Relaxed crystal structures

Cu3Ag (P4/nmm), relaxed in r2SCAN:
{"group": "P4/nmm", "origin": 2, "cell": {"a": 2.78, "c": 13.386}, "sites": [["Cu", "2c", 0.25, 0.25, 0.0558], ["Cu", "2c", 0.25, 0.25, 0.2792], ["Cu", "2c", 0.25, 0.25, 0.8328], ["Ag", "2c", 0.25, 0.25, 0.5815]]}

Pr2Mn3Cu9As7 (P-6), relaxed in r2SCAN:
{"group": "P-6", "cell": {"a": 9.889, "c": 3.989}, "sites": [["Pr", "1a", 0, 0, 0], ["Pr", "1d", "1/3", "2/3", 0.5], ["Mn", "3j", 0.4469, 0.2121, 0], ["Cu", "3j", 0.0875, 0.707, 0], ["Cu", "3k", 0.037, 0.2828, 0.5], ["Cu", "3k", 0.5056, 0.4557, 0.5], ["As", "1f", "2/3", "1/3", 0.5], ["As", "3j", 0.0803, 0.4494, 0], ["As", "3k", 0.249, 0.2144, 0.5]]}

ThCu5In (Pnma), relaxed in r2SCAN:
{"group": "Pnma", "cell": {"a": 8.269, "b": 5.042, "c": 10.573}, "sites": [["Th", "4c", 0.2475, 0.25, 0.06], ["Cu", "4c", 0.0841, 0.25, 0.5164], ["Cu", "4c", 0.18, 0.25, 0.745], ["Cu", "4c", 0.4381, 0.25, 0.6078], ["Cu", "8d", 0.0687, 0.0002, 0.3129], ["In", "4c", 0.3609, 0.25, 0.3619]]}

NdCuIn (P-62m), relaxed in r2SCAN:
{"group": "P-62m", "cell": {"a": 7.56, "c": 4.085}, "sites": [["Nd", "3f", 0.4152, 0, 0], ["Cu", "1a", 0, 0, 0], ["Cu", "2d", "1/3", "2/3", 0.5], ["In", "3g", 0.7537, 0, 0.5]]}
